Relaxed structures: amorphous Ti90W10 oxide

A learned potential made each cell by melting and quenching, and DFT then relaxed it at 0 K.

A cell of the glass, with its volume free (O67Ti29W3), relaxed in r2SCAN+rVV10:
99
Lattice="10.4683 0 0 0 10.4683 0 0 0 10.4683" pbc="T T T"
Ti 7.415 9.896 0.165
O 2.575 2.04 0.303
O 5.074 5.804 0.25
O 10.302 7.083 0.483
O 9.081 4.788 0.696
Ti 1.407 8.038 0.838
O 5.927 8.297 0.799
Ti 6.629 6.54 0.955
O 8.214 2.078 1.41
O 1.031 9.713 1.437
O 4.646 3.265 1.456
O 1.149 4.146 1.572
Ti 0.001 5.446 1.804
O 4.275 0.391 1.85
Ti 3.282 1.861 1.989
O 3.43 8.156 2.115
Ti 5.029 9.226 2.115
O 7.033 10.076 2.092
O 6.643 5.004 2.214
O 1.423 6.764 2.237
O 7.832 7.174 2.355
O 1.637 1.319 2.742
O 9.409 9.374 2.878
Ti 7.755 1.158 2.968
O 4.21 5.684 3.148
W 0.533 10.347 3.147
Ti 5.416 3.77 3.229
O 6.449 2.288 3.385
W 2.947 6.85 3.428
O 9.611 5.267 3.468
O 9.583 1.319 3.626
Ti 7.701 5.682 3.649
O 3.778 2.91 3.688
O 5.657 8.514 3.67
Ti 7.864 8.691 3.716
O 1.497 9.042 3.942
O 1.817 5.656 4.37
O 7.233 10.316 4.477
O 3.435 0.511 4.581
O 6.436 4.559 4.646
O 7.353 7.086 4.732
O 3.412 7.923 4.803
O 1.232 3.058 4.969
O 0.861 0.471 5.15
Ti 2.915 2.211 5.28
Ti 10.248 1.89 5.428
W 0.36 5.058 5.397
O 8.998 8.969 5.36
Ti 5.388 7.877 5.475
Ti 2.643 9.739 5.639
O 9.352 3.894 5.663
O 10.158 6.644 5.79
O 8.355 1.55 5.941
O 4.915 6.257 5.871
O 3.784 3.537 6.281
Ti 7.811 10.343 6.292
O 4.317 9.175 6.537
Ti 5.811 4.773 6.621
O 6.72 8.523 6.694
O 1.306 8.822 6.723
Ti 10.075 8.423 6.767
O 2.788 0.961 6.869
O 1.198 4.752 6.885
O 6.705 3.152 7.19
O 7.157 5.818 7.168
O 10.262 2.056 7.308
Ti 8.6 3.146 7.332
O 6.306 0.481 7.415
O 9.285 10.016 7.563
Ti 2.977 4.382 7.801
O 2.837 6.245 7.811
Ti 5.293 9.405 8.122
O 4.864 4.873 8.23
Ti 7.287 7.321 8.202
O 9.27 7.306 8.167
O 1.989 2.909 8.459
O 8.902 4.404 8.587
O 5.242 7.531 8.58
Ti 2.799 1.139 8.735
Ti 6.24 1.891 8.675
O 8.249 1.928 8.822
Ti 9.985 0.779 8.932
O 4.512 2.431 8.998
O 7.105 9.032 9.04
O 1.233 0.269 9.08
O 4.032 10.233 9.056
Ti 3.8 6.561 9.266
O 0.701 5.117 9.515
Ti 9.608 5.925 9.487
O 3.099 4.653 9.828
O 7.619 6.511 9.915
O 6.662 3.493 9.977
O 2.608 7.737 10.046
O 10.308 2.454 10.107
O 6.369 0.754 10.157
Ti 1.393 3.486 10.221
Ti 4.875 3.942 10.236
O 9.135 10.314 10.289
Ti 8.495 3.117 10.455

A cell of the glass, with its volume free (O67Ti29W3), relaxed in r2SCAN+rVV10:
99
Lattice="10.4269 0 0 0 10.4269 0 0 0 10.4269" pbc="T T T"
O 4.595 1.802 0.005
Ti 3.923 0.137 0.102
O 6.825 3.12 0.109
Ti 7.524 4.741 0.149
O 2.239 3.442 0.21
O 5.764 7.918 0.388
Ti 1.081 9.388 0.443
Ti 4.774 6.144 0.452
O 2.139 0.581 0.63
Ti 9.977 6.62 0.589
O 10.1 0.495 0.769
Ti 1.222 2.183 0.975
O 4.337 4.355 1.135
O 9.121 4.721 1.064
O 7.653 9.263 1.256
O 6.489 5.666 1.387
O 10.14 8.55 1.521
O 4.442 10.013 1.713
O 2.225 8.59 1.782
Ti 6.667 7.504 1.949
W 9.045 10.223 2.2
O 0.272 2.928 2.336
O 0.346 6.134 2.284
O 4.503 6.866 2.299
O 8.409 6.972 2.25
O 8.091 1.252 2.496
O 2.797 2.282 2.477
W 4.097 3.439 2.624
Ti 3.759 8.528 2.63
Ti 9.874 4.443 2.738
O 5.606 2.571 3.129
O 0.2 0.241 3.214
O 5.988 8.569 3.347
O 8.251 3.827 3.536
Ti 9.615 7.274 3.588
O 8.66 9.213 3.744
O 3.545 4.688 3.797
Ti 7.22 2.227 4.023
O 6.252 5.645 4.05
O 9.659 5.582 4.351
O 3.413 7.796 4.381
Ti 4.675 6.234 4.528
O 0.47 8.29 4.599
O 6.952 0.572 4.808
O 1.07 3.662 4.905
O 8.084 7.187 4.937
Ti 7.037 8.719 4.857
Ti 7.867 5.15 4.998
Ti 0.309 10.367 5.017
O 9.201 1.548 5.129
O 2.158 9.887 5.392
O 6.849 3.274 5.498
Ti 1.938 7.866 5.561
O 5.591 7.674 5.722
O 1.855 6.061 5.802
O 3.442 2.505 5.894
Ti 10.327 2.887 6.04
O 4.306 5.202 6.024
Ti 2.374 4.357 6.094
O 1.055 1.29 6.172
O 8.964 4.157 6.284
Ti 8.01 0.616 6.433
O 9.617 9.776 6.453
W 2.948 0.923 6.574
O 7.057 9.44 6.597
O 4.375 10.158 6.596
O 6.853 5.428 6.852
Ti 7.468 3.436 7.328
O 1.037 3.643 7.343
Ti 5.323 8.651 7.259
O 1.458 8.191 7.359
O 6.814 1.555 7.518
O 9.265 7.146 7.537
O 9.137 1.905 7.66
Ti 4.821 5.006 7.832
O 4.012 7.426 7.782
Ti 10.119 8.737 7.99
O 3.045 4.655 8.128
O 5.612 3.413 8.151
Ti 7.802 6.427 8.223
O 2.852 1.176 8.28
O 6.64 7.927 8.443
O 8.143 4.533 8.747
Ti 2.527 7.574 8.914
O 0.497 10.296 8.93
O 8.673 9.43 8.963
Ti 1.349 4.05 9.196
O 5.455 10.142 9.237
Ti 9.523 1.012 9.287
Ti 6.102 1.843 9.415
O 5.75 5.649 9.365
O 2.88 9.108 9.693
O 0.144 2.546 9.8
O 0.487 5.455 9.788
O 0.614 7.869 9.756
Ti 7.006 9.276 9.843
O 7.629 0.84 9.939
O 8.339 6.7 10.072
O 3.129 6.442 10.211

A cell of the glass, with its volume free (O67Ti29W3), relaxed in r2SCAN+rVV10:
99
Lattice="10.6259 0 0 0 10.6259 0 0 0 10.6259" pbc="T T T"
O 1.037 5.498 0.11
O 1.978 9.866 0.262
O 3.285 1.689 0.622
O 9.597 8.122 0.634
Ti 3.408 8.857 0.646
O 5.547 7.019 0.687
O 4.872 10.121 0.67
O 3.416 4.833 0.82
Ti 1.494 0.883 0.863
O 5.492 2.412 0.951
Ti 8.571 4.542 1.547
Ti 1.59 4.821 1.707
O 0.005 0.722 1.884
W 4.676 0.868 1.87
O 8.238 6.399 1.961
O 6.702 4.598 2.057
O 8.421 2.746 2.212
O 3.403 8.045 2.206
O 6.628 0.87 2.333
O 1.627 2.986 2.281
O 10.28 4.845 2.27
Ti 6.327 6.588 2.251
Ti 9.003 8.089 2.413
O 2.94 0.273 2.456
Ti 6.487 2.852 2.643
O 8.653 9.908 2.737
Ti 9.194 1.129 2.858
O 6.872 8.251 2.893
O 2.09 5.847 3.087
O 10.535 7.456 3.081
O 4.642 2.449 3.253
O 4.968 6.111 3.409
O 4.977 10.424 3.529
Ti 6.893 10.001 3.726
Ti 3.449 7.017 3.76
Ti 10.097 5.749 4.04
Ti 1.438 2.65 4.069
O 1.775 8.946 4.146
O 10.263 1.829 4.22
Ti 3.094 10.222 4.308
O 6.609 3.284 4.429
O 8.455 5.076 4.39
O 7.992 0.836 4.484
O 2.135 1.107 4.703
O 0.458 4.211 4.736
O 8.948 7.694 4.752
O 4.204 8.424 4.814
O 2.857 3.711 4.884
Ti 4.725 3.443 4.966
Ti 0.313 8.45 5.127
O 10.049 10.093 5.392
O 0.496 6.506 5.461
O 6.771 9.322 5.46
O 3.264 6.133 5.578
Ti 7.564 4.286 5.834
W 9.35 1.106 5.919
Ti 1.722 5.049 5.906
O 5.59 4.854 5.983
O 8.663 2.881 6.067
O 3.931 10.536 6.082
O 4.846 2.284 6.265
Ti 7.935 7.65 6.265
Ti 5.038 9.07 6.342
O 1.279 8.685 6.669
O 8.283 5.81 6.838
O 6.1 7.387 6.798
Ti 4.632 6.267 6.9
O 0.119 1.52 7.018
O 8.222 0.478 7.216
O 1.569 3.854 7.245
O 3.839 8.1 7.446
O 8.93 8.363 7.501
Ti 4.324 1.137 7.559
O 1.826 6.26 7.752
O 7.268 3.884 8.015
O 5.577 10.359 7.997
O 2.624 1.14 8.11
Ti 2.043 7.999 8.107
Ti 1.196 2.228 8.394
O 4.337 5.662 8.509
Ti 7.278 0.074 8.724
O 10.207 3.877 8.744
Ti 8.687 5.149 8.678
O 10.182 6.317 8.766
O 4.936 2.364 8.951
Ti 0.999 5.001 8.976
O 0.477 8.58 9.128
W 9.394 8.016 9.445
Ti 6.674 3.194 9.537
O 2.321 3.538 9.508
O 8 6.685 9.503
O 8.176 9.457 9.636
O 7.388 1.496 9.742
O 0.694 1.541 10.005
O 3.209 7.561 9.99
O 5.482 4.449 10.234
Ti 4.374 6.017 10.347
Ti 3.926 3.202 10.366
O 8.209 4.204 10.417

A cell of the glass, with its volume free (O68Ti28W4), relaxed in r2SCAN+rVV10:
100
Lattice="10.6973 0 0 0 10.6973 0 0 0 10.6973" pbc="T T T"
O 3.648 3 0.041
Ti 3.475 0.948 0.085
O 2.133 10.078 0.078
O 1.636 7.488 0.167
O 7.263 10.153 0.186
O 10.27 0.167 0.539
Ti 6.054 5.317 0.496
Ti 10.665 4.127 0.59
O 9.875 6.073 0.777
O 8.854 3.525 0.89
Ti 9.073 9.366 0.873
O 4.11 8.19 0.956
Ti 2.944 4.42 1.077
O 4.314 5.528 1.053
O 4.721 0.059 1.302
O 2.301 1.304 1.546
Ti 1.161 10.417 1.6
O 1.297 5.189 1.697
Ti 0.834 6.959 1.709
Ti 6.657 0.194 1.755
O 6.692 1.951 1.968
O 0.435 2.986 1.952
O 8.163 8.064 2.02
O 0.075 8.886 1.978
O 6.995 5.15 2.072
Ti 8.548 6.272 2.121
Ti 4.274 9.236 2.325
Ti 7.847 3.275 2.512
O 8.35 10.467 2.513
O 2.947 3.602 2.78
O 6.065 9.417 2.945
O 2.636 9.746 2.998
O 10.089 6.758 3.237
O 1.794 7.36 3.187
O 0.467 0.655 3.251
W 1.653 2.404 3.273
O 8.911 2.158 3.445
O 8.972 4.711 3.419
Ti 7.761 8.956 3.847
Ti 9.461 0.599 4.103
O 6.527 3.49 4.098
O 2.84 1.348 4.23
O 5.105 6.607 4.248
O 7.823 7.014 4.193
Ti 0.461 8.18 4.174
O 9.558 9.283 4.359
O 0.793 3.059 4.685
O 7.578 0.084 4.855
Ti 9.308 5.774 4.851
Ti 2.809 10.369 4.992
O 4.53 9.981 5.14
W 6.276 6.686 5.489
O 6.693 8.569 5.523
O 1.616 8.862 5.488
O 10.638 7.05 5.608
O 10.197 1.142 5.757
O 7.604 5.327 5.801
W 6.562 3.368 5.852
Ti 6.139 10.563 5.913
O 5.696 1.767 6.037
O 8.273 2.826 5.97
O 10.045 4.601 6.1
O 5.311 4.785 6.257
W 10.258 2.836 6.488
O 2.506 0.332 6.682
O 2.604 6.194 6.744
Ti 1.299 7.409 6.984
O 5.463 7.061 7.178
O 1.157 3.072 7.409
Ti 4.08 5.68 7.71
O 6.472 10.408 7.699
O 9.484 2.49 8.096
O 6.759 3.221 8.146
O 8.191 6.937 8.116
O 3.725 3.841 8.241
O 2.074 8.639 8.226
O 0.221 6.749 8.301
Ti 2.071 10.494 8.295
O 0.265 0.076 8.445
Ti 6.558 6.944 8.878
Ti 2.053 3.211 9.02
O 3.562 6.746 9.113
O 2.552 1.428 9.179
Ti 5.268 3.165 9.232
O 5.553 5.346 9.174
O 9.401 4.686 9.449
Ti 9.492 6.597 9.368
O 3.969 10.024 9.355
Ti 5.874 10.248 9.37
O 5.887 8.434 9.518
Ti 10.104 1.146 9.615
Ti 8.163 3.283 9.564
O 5.257 1.389 9.719
O 8.327 1.536 9.934
Ti 3.059 8.203 10.03
O 0.405 2.583 10.079
O 1.704 4.59 10.176
O 9.403 8.34 10.198
O 6.489 3.6 10.626
O 7.341 6.472 10.593

A cell of the glass, with its volume free (O67Ti29W3), relaxed in r2SCAN+rVV10:
99
Lattice="10.4985 0 0 0 10.4985 0 0 0 10.4985" pbc="T T T"
O 0.788 8.131 0.004
Ti 6.631 0.236 0.338
O 6.141 6.851 0.415
O 7.925 1.664 0.462
O 5.08 9.653 0.542
O 8.517 4.402 0.848
O 0.212 1.01 0.996
O 1.112 3.475 1.331
Ti 7.832 7.806 1.333
O 3.161 0.346 1.385
Ti 1.887 1.821 1.45
Ti 5.347 2.92 1.414
O 1.253 6.098 1.433
O 7.802 9.734 1.423
Ti 2.372 4.704 1.536
O 3.622 3.033 1.745
O 4.181 5.744 1.67
Ti 9.046 1.009 1.763
W 0.831 7.884 1.796
O 2.715 8.275 1.914
O 9.485 7.61 1.968
Ti 4.105 9.325 2.104
O 5.981 1.29 2.31
O 6.213 4.14 2.539
Ti 8.223 4.511 2.603
O 7.432 6.307 2.592
O 0.496 9.535 2.65
O 8.967 2.649 2.763
Ti 5.617 6.082 2.914
O 5.4 8.029 2.882
O 9.853 5.239 3.234
O 1.798 1.589 3.32
O 8.883 0.359 3.54
O 2.291 4.842 3.501
O 1.048 7.228 3.756
O 4.208 10.225 3.768
Ti 5.778 0.972 4.151
W 0.78 5.332 4.349
Ti 10.379 10.039 4.343
Ti 2.783 0.957 4.591
O 4.511 2.143 4.639
Ti 8.838 2.178 4.631
O 7.946 4.016 4.623
O 5.332 6.036 4.67
O 3.47 7.885 4.825
O 7.191 7.963 4.819
Ti 5.294 8.399 4.893
O 7.216 1.556 5.038
O 1.743 9.94 4.989
O 0.515 3.715 5.099
O 10.331 1.213 5.297
O 9.867 8.616 5.294
Ti 1.877 8.06 5.466
O 5.701 10.088 5.636
O 2.482 2.178 5.961
O 9.354 5.734 6.022
O 1.261 6.236 5.968
Ti 8.395 7.609 6.039
Ti 4.113 3.258 6.223
Ti 7.896 4.349 6.398
O 3.492 4.933 6.414
O 5.883 3.888 6.496
O 9.134 2.937 6.589
Ti 5.325 5.996 6.615
Ti 0.521 2.459 6.678
O 5.184 7.79 6.702
O 7.154 6.089 6.872
O 7.68 8.918 7.201
O 2.169 8.417 7.265
O 0.98 0.996 7.616
Ti 0.012 5.976 7.585
Ti 6.002 10.094 7.575
O 6.13 1.414 7.668
O 1.215 3.957 7.668
O 9.796 7.631 7.8
O 3.933 3.062 8.086
Ti 2.709 4.714 8.3
O 7.42 3.624 8.524
O 4.788 5.625 8.455
O 4.467 10.069 8.465
O 1.667 6.276 8.557
Ti 5.744 2.872 8.686
O 9.537 5.102 8.804
Ti 8.706 8.838 8.817
Ti 2.144 8.101 9.026
O 10.099 2.45 9.3
O 7.075 9.987 9.257
O 9.812 10.12 9.293
Ti 0.631 0.906 9.364
O 2.104 9.913 9.54
Ti 8.861 3.686 9.688
O 3.672 7.447 9.89
Ti 3.621 0.346 10.004
O 2.351 1.775 10.037
O 8.351 7.657 10.143
O 5.3 1.664 10.218
O 3.026 4.805 10.161
W 4.73 5.966 10.306
O 5.543 4.13 10.391

A cell of the glass, with its volume free (O67Ti29W3), relaxed in r2SCAN+rVV10:
99
Lattice="10.5485 0 0 0 10.5485 0 0 0 10.5485" pbc="T T T"
Ti 8.618 2.226 0.062
O 7.374 6.47 0.104
O 4.3 0.644 0.186
O 10.506 2.151 0.226
O 10.002 6.596 0.399
O 0.453 10.014 0.527
Ti 4.876 2.481 0.605
O 8.598 3.986 0.552
O 5.373 4.281 0.712
O 6.853 2.013 0.789
O 2.176 6.701 0.794
O 5.053 7.292 0.882
O 3.113 9.127 0.908
Ti 7.075 8.134 1.048
O 3.03 2.981 1.294
O 6.2 9.808 1.39
O 8.842 0.703 1.504
O 1 4.538 1.5
Ti 0.455 6.359 1.827
Ti 4.226 10.197 1.9
Ti 7.1 0.751 2.104
W 10.11 9.633 2.084
O 8.544 8.787 2.254
O 5.123 1.477 2.362
O 0.599 8.192 2.435
O 3.781 5.501 2.581
O 6.793 7.147 2.645
Ti 2.516 4.248 2.694
O 9.45 6.041 3.028
Ti 4.813 6.967 3.014
O 3.109 0.256 3.249
O 4.782 8.915 3.188
O 0.207 2.943 3.5
O 10.48 0.001 3.579
O 7.319 1.309 3.814
O 1.308 5.549 3.772
Ti 7.679 6.039 3.875
Ti 4.148 1.826 3.959
O 2.897 3.13 4.047
O 8.147 4.18 4.032
Ti 10.135 4.545 4.096
O 5.74 5.852 4.255
O 3.252 7.505 4.255
Ti 0.062 1.552 4.643
O 5.496 3.165 4.619
Ti 3.797 9.588 4.849
Ti 7.316 2.688 5.002
O 4.556 0.7 5.236
Ti 2.117 6.583 5.278
O 8.069 6.673 5.492
O 9.115 2.028 5.582
O 1.454 1.471 5.666
Ti 5.054 4.728 5.671
O 10.272 4.575 5.834
O 3.292 5.19 5.767
O 0.71 7.614 5.892
O 2.34 9.625 5.925
O 5.075 8.905 6.042
O 6.995 4.349 6.368
O 6.916 1.972 6.746
O 5.53 6.278 6.792
O 8.579 10.311 6.936
O 3.041 7.477 6.972
Ti 7.469 6.033 7.117
Ti 1.422 8.621 7.208
O 4.63 3.818 7.316
O 1.981 3.383 7.356
Ti 4.801 7.871 7.426
Ti 2.077 1.453 7.457
Ti 8.706 1.523 7.49
Ti 0.21 4.284 7.634
O 1.411 5.699 7.637
O 3.742 0.872 7.68
O 10.352 2.34 7.795
Ti 3.01 4.844 7.889
O 7.123 7.844 7.926
Ti 6.283 3.252 8.038
O 1.059 10.45 8.019
O 9.001 5.486 8.086
O 9.861 8.457 8.181
W 8.279 9.21 8.439
O 6.616 10.447 8.654
O 6.571 4.969 8.819
O 7.97 2.697 8.89
Ti 4.915 0.282 8.983
O 4.432 8.952 9.025
O 1.896 8.144 9.127
O 9.135 0.523 9.244
O 4.183 6.408 9.192
O 5.274 2.336 9.321
O 1.926 1.791 9.443
O 0.134 4.399 9.549
O 2.807 4.295 9.612
Ti 0.426 0.657 9.657
Ti 9.039 5.347 10
Ti 5.692 5.719 10.292
W 3.17 7.724 10.281
O 8.129 8.892 10.272
Ti 1.548 3.379 10.531
